Relaxed surfaces of ScPS (Pnma)

Miller indices refer to the conventional cell with roughly a = 15.8 Å, b = 3.5 Å, c = 3.6 Å. A slab's termination, or an adsorbate's site, needn't be the most stable one. Unless it was free, the lattice is the bulk crystal's, which may come from another functional.

A (100) slab (4 P, 4 S and 4 Sc atoms), relaxed in r2SCAN:
12
Lattice="3.5174 0 0 0 3.5669 0 0 0 28.9812" pbc="T T F"
S 0.879 2.607 7.361
Sc 2.638 0.809 8.228
P 2.638 2.512 10.429
P 0.879 1.05 10.495
Sc 0.879 2.759 12.725
S 2.638 0.963 13.485
S 0.879 2.746 15.496
Sc 2.638 0.976 16.256
P 2.638 2.833 18.486
P 0.879 0.729 18.552
Sc 0.879 2.593 20.753
S 2.638 0.824 21.62

A (211) slab (20 P, 20 S and 20 Sc atoms), relaxed in r2SCAN:
60
Lattice="5.0095 0 0 -0.0699 16.8522 0 0 0 25.6442" pbc="T T F"
S 3.863 2.054 7.497
S 1.318 10.525 7.552
Sc 1.36 1.511 7.778
Sc 3.824 9.9 7.844
S 1.353 4.053 8.174
P 0.243 7.298 8.162
P 2.416 7.308 8.163
P 0.217 15.658 8.16
P 2.385 15.66 8.158
S 3.818 12.434 8.3
Sc 3.856 4.681 8.528
Sc 1.312 13.103 8.597
Sc 3.867 0.678 9.88
Sc 1.322 9.095 9.962
S 1.361 1.412 10.187
P 2.704 6.559 10.291
P 4.978 6.562 10.294
S 3.826 9.801 10.269
P 2.671 15.026 10.344
P 4.945 15.029 10.343
S 3.858 3.323 10.65
S 1.316 11.736 10.727
Sc 1.351 4.07 10.853
Sc 3.819 12.443 10.958
Sc 1.294 16.756 12.287
Sc 3.831 8.278 12.379
S 3.867 0.665 12.491
S 1.324 9.044 12.561
P 0.248 5.819 12.822
P 2.431 5.822 12.822
P 0.206 14.244 12.824
P 2.404 14.25 12.82
S 1.356 2.598 13.083
S 3.822 10.977 13.153
Sc 3.858 3.364 13.265
Sc 1.316 11.738 13.357
Sc 3.8 16.051 14.686
Sc 1.328 7.571 14.791
S 1.294 16.757 14.917
S 3.831 8.319 14.994
P 2.675 13.465 15.301
P 4.949 13.468 15.301
S 3.863 1.841 15.375
P 2.711 5.079 15.35
P 4.985 5.082 15.353
S 1.319 10.229 15.457
Sc 1.358 2.547 15.682
Sc 3.822 10.964 15.764
Sc 1.298 15.39 17.047
Sc 3.833 6.96 17.116
S 3.801 16.059 17.344
P 0.264 4.334 17.481
P 2.437 4.344 17.482
S 1.327 7.588 17.47
P 0.225 12.833 17.486
P 2.393 12.835 17.484
Sc 3.865 1.741 17.8
Sc 1.32 10.131 17.866
S 1.362 1.116 18.092
S 3.826 9.587 18.147

A (011) slab (20 P, 20 S and 20 Sc atoms), relaxed in r2SCAN:
60
Lattice="5.0095 0 0 0 16.0906 0 0 0 27.305" pbc="T T F"
S 3.877 11.037 7.349
S 1.372 13.099 7.349
Sc 1.372 10.494 7.772
Sc 3.877 13.642 7.772
P 2.787 8.134 8.773
P 4.96 8.135 8.774
P 0.283 16.002 8.773
P 2.455 16.001 8.774
S 1.371 3.043 9.642
S 3.876 5.003 9.642
Sc 3.876 2.338 9.832
Sc 1.371 5.708 9.832
Sc 3.877 10.321 10.049
Sc 1.372 13.815 10.049
S 1.373 11.102 10.106
S 3.878 13.034 10.106
P 0.001 0.023 11.029
P 2.737 0.026 11.029
P 0.232 8.02 11.029
P 2.506 8.022 11.029
Sc 1.372 2.271 12.208
Sc 3.876 5.775 12.208
S 3.877 3.026 12.255
S 1.372 5.02 12.255
Sc 1.375 10.271 12.578
S 3.88 11.059 12.559
S 1.375 13.076 12.559
Sc 3.88 13.865 12.578
P 0.283 0.002 13.651
P 2.788 8.043 13.651
P 4.971 8.047 13.654
P 2.466 16.089 13.654
Sc 3.879 2.226 14.727
S 1.374 3.014 14.746
S 3.879 5.031 14.746
Sc 1.374 5.819 14.727
S 1.378 11.071 15.05
S 3.882 13.065 15.05
Sc 3.883 10.316 15.097
Sc 1.378 13.82 15.097
P 0.243 8.068 16.276
P 2.518 8.071 16.276
P 0.013 16.065 16.276
P 2.748 16.068 16.276
S 3.881 3.056 17.199
S 1.377 4.989 17.199
Sc 1.377 2.275 17.256
Sc 3.882 5.77 17.256
Sc 1.379 10.383 17.473
Sc 3.883 13.753 17.473
S 3.883 11.088 17.663
S 1.378 13.048 17.663
P 0.295 0.09 18.531
P 2.467 0.089 18.532
P 2.799 7.956 18.531
P 4.972 7.957 18.532
Sc 3.882 2.449 19.533
Sc 1.378 5.596 19.533
S 1.377 2.991 19.956
S 3.882 5.054 19.956

A (312) slab (28 P, 28 S and 28 Sc atoms), relaxed in r2SCAN:
84
Lattice="7.8875 0 0 1.5242 16.7833 0 0 0 26.2896" pbc="T T F"
S 6.079 2.356 7.449
S 1.243 10.696 8.091
P 7.482 7.209 8.342
Sc 0.366 1.513 8.351
P 8.218 15.579 8.389
Sc 6.233 4.7 8.487
S 2.855 1.825 8.9
S 0.611 3.997 8.868
P 1.685 7.177 8.937
P 2.443 15.529 8.915
Sc 3.371 9.818 9.035
Sc 1.339 13.057 9.155
Sc 5.188 0.995 9.568
S 3.613 12.27 9.629
P 4.525 6.811 9.704
S 5.836 10.122 9.655
P 5.282 15.195 9.81
Sc 2.823 4.374 9.958
Sc 8.189 9.237 10.118
S 5.236 3.527 10.44
P 6.677 6.669 10.392
P 7.413 15.114 10.476
S 7.566 1.438 10.674
Sc 5.87 12.647 10.718
Sc 2.108 0.53 11.092
P 1.366 6.473 11.062
S 8.281 11.78 11.104
P 2.118 14.926 11.134
Sc 7.635 4.082 11.426
S 2.722 9.607 11.356
P 3.561 6.286 11.67
Sc 5.176 8.686 11.789
P 4.304 14.761 11.769
S 2.1 3.134 11.999
S 4.459 0.995 12.1
Sc 2.783 12.273 12.154
Sc 8.327 16.78 12.642
S 5.134 11.301 12.694
P 6.14 5.991 12.802
S 7.515 9.151 12.751
P 6.889 14.391 12.83
Sc 4.508 3.682 12.962
Sc 1.944 8.127 13.328
S 6.824 2.657 13.538
P 8.2 5.818 13.488
P 8.975 14.201 13.459
S 1.319 0.508 13.595
Sc 7.537 11.811 13.648
Sc 5.193 16.319 14.135
S 1.993 10.813 14.189
S 4.352 8.674 14.291
Sc 1.276 3.122 14.501
P 3.673 13.831 14.521
P 2.891 5.522 14.62
S 3.73 2.202 14.934
Sc 6.704 7.726 14.863
S 6.059 0.028 15.186
P 5.086 5.336 15.228
Sc 4.344 11.278 15.197
P 5.858 13.665 15.156
S 6.773 10.37 15.615
Sc 2.106 15.944 15.572
S 1.216 8.282 15.85
P 8.45 13.478 15.814
P 7.663 5.139 15.898
Sc 6.151 2.572 16.172
Sc 3.629 7.434 16.332
P 2.694 13.397 16.479
S 0.616 1.686 16.635
P 1.927 4.997 16.586
Sc 1.264 10.814 16.721
S 4.363 16.322 16.661
Sc 6.637 15.535 17.135
Sc 3.081 1.99 17.255
P 4.767 4.631 17.353
S 5.841 7.811 17.422
S 3.597 9.983 17.39
P 5.533 13.063 17.374
Sc 8.107 7.108 17.803
P 6.857 4.599 17.948
Sc 6.086 10.295 17.939
P 7.646 13.012 17.9
S 5.209 1.112 18.199
S 8.261 9.452 18.84

A (312) slab (44 P, 44 S and 44 Sc atoms), relaxed in r2SCAN:
132
Lattice="7.8875 0 0 1.5242 16.7833 0 0 0 32.3897" pbc="T T F"
S 6.096 2.348 7.422
S 1.292 10.666 8.138
Sc 0.382 1.505 8.326
Sc 6.251 4.703 8.45
P 7.522 7.234 8.364
P 8.248 15.542 8.387
S 0.628 3.999 8.823
S 2.864 1.811 8.873
P 2.481 15.51 8.929
P 1.739 7.167 8.971
Sc 3.423 9.784 9.094
Sc 1.38 13.03 9.184
Sc 5.195 0.986 9.542
P 4.555 6.818 9.697
S 5.878 10.106 9.72
S 3.653 12.246 9.67
P 5.306 15.178 9.813
Sc 2.839 4.402 9.91
Sc 8.232 9.234 10.168
S 5.244 3.527 10.392
P 6.7 6.66 10.363
P 7.438 15.121 10.461
S 7.569 1.435 10.641
Sc 5.911 12.645 10.757
Sc 2.103 0.52 11.08
P 1.418 6.464 11.078
S 8.316 11.768 11.148
P 2.146 14.914 11.147
Sc 7.639 4.111 11.377
S 2.76 9.585 11.413
P 3.611 6.267 11.682
P 4.338 14.757 11.791
S 2.092 3.128 11.925
Sc 5.214 8.664 11.874
S 4.457 0.991 12.072
Sc 2.814 12.263 12.186
Sc 8.34 16.767 12.624
S 5.17 11.287 12.732
S 7.559 9.135 12.818
Sc 4.467 3.65 12.896
P 6.122 5.999 12.88
P 6.887 14.358 12.868
S 6.82 2.678 13.435
Sc 2.007 8.108 13.412
P 8.224 5.807 13.531
P 9.001 14.188 13.49
S 1.302 0.521 13.595
Sc 7.56 11.765 13.715
Sc 5.187 16.344 14.109
S 2.03 10.814 14.23
Sc 1.293 3.175 14.414
P 2.952 5.536 14.419
S 4.398 8.663 14.37
P 3.707 13.893 14.434
S 3.67 2.215 14.94
P 5.123 5.346 15.022
Sc 6.772 7.738 14.95
P 5.874 13.739 15.042
S 6.034 0.074 15.123
Sc 4.402 11.306 15.229
S 6.779 10.369 15.747
Sc 2.047 15.916 15.654
Sc 6.038 2.719 15.907
P 7.662 5.104 15.881
S 1.265 8.226 15.921
P 8.433 13.466 15.883
S 0.526 1.774 16.469
P 2.016 4.895 16.509
Sc 3.64 7.281 16.483
P 2.77 13.317 16.507
S 4.423 16.414 16.642
Sc 1.268 10.867 16.735
Sc 6.8 15.476 17.161
S 3.644 9.925 17.266
P 5.328 13.043 17.348
Sc 2.906 2.261 17.439
P 4.555 4.653 17.368
S 6.008 7.784 17.449
S 5.281 1.336 18.02
P 6.726 4.463 17.971
Sc 8.385 6.824 17.975
P 7.495 12.89 17.955
S 9.172 15.968 18.16
Sc 6.015 10.438 18.281
Sc 3.642 15.017 18.675
S 8.376 9.478 18.795
P 1.454 4.192 18.858
P 2.201 12.595 18.9
Sc 7.671 1.891 18.978
S 2.858 7.321 18.955
P 3.556 4 19.51
Sc 5.211 6.349 19.494
P 4.315 12.425 19.521
S 2.119 0.864 19.572
S 6.033 15.495 19.658
Sc 2.863 10.015 19.765
Sc 8.388 14.52 20.204
S 5.221 9.008 20.317
Sc 4.465 1.335 20.515
S 7.587 6.871 20.465
P 6.865 12.026 20.599
P 6.067 3.732 20.707
S 6.918 0.414 20.976
Sc 2.039 5.888 21.013
P 1.169 11.869 21.242
S 2.886 15.014 21.242
P 0.372 3.535 21.312
Sc 7.576 9.48 21.31
Sc 5.292 14.138 21.632
S 2.109 8.564 21.748
P 3.765 11.662 21.929
P 2.978 3.34 22.027
S 4.434 6.472 21.998
Sc 1.446 0.765 22.222
Sc 6.839 5.598 22.48
P 5.897 11.605 22.577
P 5.124 3.181 22.693
S 7.55 14.537 22.72
S 5.324 16.676 22.67
Sc 4.483 9.014 22.848
Sc 1.935 13.752 23.206
Sc 6.256 0.216 23.296
P 7.939 2.832 23.419
S 6.814 8.188 23.517
P 8.721 11.273 23.46
S 1.163 6 23.566
Sc 3.427 5.296 23.94
P 2.156 2.765 24.026
P 2.954 11.24 24.003
Sc 1.408 8.494 24.063
S 2.023 16.116 24.252
S 3.583 7.652 24.968

A (101) slab (20 P, 20 S and 20 Sc atoms), relaxed in r2SCAN:
60
Lattice="3.5669 0 0 0 16.4706 0 0 0 32.0695" pbc="T T F"
P 0.893 7.648 7.435
S 0.891 2.808 7.92
Sc 2.674 9.993 8.202
S 2.676 12.435 8.174
Sc 0.892 5.113 8.874
P 2.676 7.374 8.866
P 0.892 15.602 9.016
Sc 2.675 1.676 9.425
S 0.892 10.215 9.884
Sc 0.892 12.961 10.005
S 2.675 4.134 10.343
P 2.676 15.44 10.448
P 0.893 6.921 11.088
S 0.891 1.777 11.421
Sc 2.676 9.159 11.468
S 2.675 11.914 11.808
Sc 0.891 4.394 12.287
P 2.677 6.659 12.52
P 0.89 14.781 12.559
Sc 2.674 0.603 12.904
S 0.893 9.536 13.283
S 2.675 3.257 13.741
Sc 0.892 12.257 13.707
P 2.674 14.534 14.005
P 0.892 6.115 14.568
S 0.891 0.91 14.88
Sc 2.676 8.404 14.862
S 2.676 11.108 15.334
Sc 0.89 3.557 15.69
P 2.674 5.85 15.998
P 0.89 13.973 16.071
Sc 2.674 16.266 16.38
S 0.892 8.715 16.736
S 2.674 2.442 17.19
Sc 0.892 11.419 17.207
P 2.675 13.708 17.502
P 0.891 5.289 18.065
S 0.891 0.096 18.329
Sc 2.676 7.566 18.363
S 2.676 10.287 18.786
Sc 0.891 2.75 19.166
P 2.673 5.042 19.511
P 0.893 13.164 19.55
Sc 2.675 15.429 19.783
S 0.892 7.909 20.261
S 2.675 1.575 20.649
Sc 0.892 10.665 20.601
P 2.677 12.902 20.981
P 0.893 4.383 21.621
S 0.892 15.689 21.726
Sc 2.676 6.862 22.064
S 2.675 9.608 22.185
Sc 0.891 1.677 22.645
P 2.675 4.222 23.053
P 0.892 12.449 23.204
Sc 2.675 14.711 23.195
S 0.892 7.388 23.896
Sc 0.891 9.83 23.868
S 2.675 0.544 24.149
P 2.677 12.176 24.634

A (112) slab (28 P, 28 S and 28 Sc atoms), relaxed in r2SCAN:
84
Lattice="7.8875 0 0 3.1372 16.169 0 0 0 26.0297" pbc="T T F"
S 5.891 10.94 7.229
S 3.041 2.715 7.941
Sc 5.95 13.294 7.996
P 4.349 7.655 8.055
P 9.838 15.725 8.073
Sc 8.075 10.251 8.324
S 8.261 12.803 8.395
Sc 3.149 5.183 8.603
P 4.05 15.614 8.607
P 6.435 7.732 8.661
S 2.648 10.723 8.849
Sc 5.253 1.976 8.967
S 5.405 4.573 9.112
Sc 2.648 13.394 9.407
P 9.269 7.517 9.474
Sc 4.999 9.897 9.533
P 6.879 15.618 9.549
S 7.659 2.57 9.591
Sc 7.601 5.169 10.13
S 5.08 12.564 10.092
Sc 2.095 1.761 10.206
P 3.536 7.488 10.169
P 9.034 15.612 10.196
S 7.438 10.524 10.637
S 2.146 4.403 10.725
P 6.117 7.409 10.88
P 3.738 15.543 10.878
Sc 7.519 13.247 10.967
Sc 2.009 9.716 11.23
S 4.49 2.369 11.3
P 8.313 7.34 11.506
Sc 4.534 5.114 11.613
S 9.865 12.43 11.641
P 5.907 15.518 11.55
Sc 6.901 1.531 11.921
S 4.344 10.344 12.119
S 6.882 4.288 12.356
Sc 4.357 13.157 12.528
P 3.004 7.246 12.658
P 8.509 15.337 12.683
S 1.365 2.182 12.8
Sc 6.67 9.451 12.851
Sc 1.396 4.996 13.179
S 6.7 12.265 13.23
P 10.58 15.279 13.346
P 5.061 7.201 13.372
Sc 3.709 1.291 13.501
S 9.07 10.159 13.674
S 3.722 4.103 13.911
Sc 9.051 12.917 14.109
S 6.088 2.018 14.389
Sc 3.532 9.334 14.417
P 7.639 7.108 14.524
P 5.296 15.099 14.479
S 3.576 12.079 14.73
Sc 6.056 4.732 14.8
Sc 0.546 1.201 15.063
P 1.948 7.039 15.15
P 7.464 15.073 15.152
S 5.919 10.045 15.305
S 8.514 3.924 15.393
Sc 5.97 12.687 15.824
P 10.056 15.005 15.834
S 2.985 1.883 15.937
P 4.529 6.96 15.861
Sc 8.352 9.279 15.9
S 8.294 11.878 16.439
Sc 3.066 4.551 16.497
P 4.323 14.998 16.481
Sc 5.418 1.053 16.623
P 6.683 6.931 16.555
S 2.66 9.874 16.918
Sc 2.812 12.472 17.063
S 5.417 3.724 17.18
P 1.63 6.716 17.369
Sc 4.916 9.264 17.427
P 7.152 15.003 17.423
S 7.692 1.644 17.634
Sc 7.877 4.196 17.706
Sc 2.115 1.154 18.034
P 3.716 6.792 17.975
P 9.252 14.891 17.957
S 5.024 11.732 18.088
S 2.175 3.508 18.801

A (111) slab (20 P, 20 S and 20 Sc atoms), relaxed in r2SCAN with the first 21 atoms held:
60
Lattice="5.0095 0 0 2.4698 16.2844 0 0 0 26.9558" pbc="T T F"
S 1.298 3.821 11.463
Sc 3.793 4.574 11.571
P 4.993 14.98 11.888
P 2.696 14.893 12.082
Sc 1.426 9.014 12.399
S 3.922 9.767 12.507
S 6.426 11.753 12.816
Sc 3.931 12.502 12.942
P 5.028 6.589 13.117
P 2.731 6.613 13.328
Sc 3.828 0.701 13.502
S 1.333 1.45 13.628
S 3.837 3.436 13.938
Sc 1.323 4.188 14.045
P 2.524 14.594 14.363
P 5.235 14.508 14.556
Sc 3.966 8.629 14.874
S 1.452 9.382 14.982
S 3.957 11.367 15.291
Sc 6.471 12.117 15.417
P 2.559 6.204 15.592
S 3.853 10.532 7.362
Sc 6.361 9.917 7.704
S 6.348 12.591 7.717
Sc 3.838 13.068 8.166
P 4.937 7.41 8.327
P 2.751 7.428 8.377
S 1.34 2.127 8.487
Sc 3.847 1.633 8.81
S 3.828 4.197 8.883
Sc 1.316 4.869 9.162
P 2.398 15.339 9.431
P 5.216 15.267 9.586
Sc 3.88 9.402 9.923
S 6.385 10.204 10.093
S 3.879 12.119 10.373
Sc 6.391 12.939 10.489
P 2.479 6.99 10.58
P 5.204 7 10.568
Sc 1.313 1.05 11.04
S 3.822 1.851 11.212
P 5.255 6.23 15.695
Sc 1.373 0.301 16.006
S 3.876 1.055 16.118
S 1.367 3.011 16.31
Sc 3.872 3.772 16.499
P 5.05 14.139 16.992
P 2.789 14.103 17.064
Sc 1.448 8.323 17.265
S 3.954 8.992 17.519
Sc 3.96 11.644 17.783
P 2.831 5.847 17.927
P 4.998 5.812 17.936
S 6.463 10.926 17.855
Sc 3.897 0.085 18.453
S 1.387 0.759 18.628
Sc 1.378 3.326 18.713
S 3.884 2.766 19.106
P 2.499 13.93 19.246
P 5.369 13.877 19.197
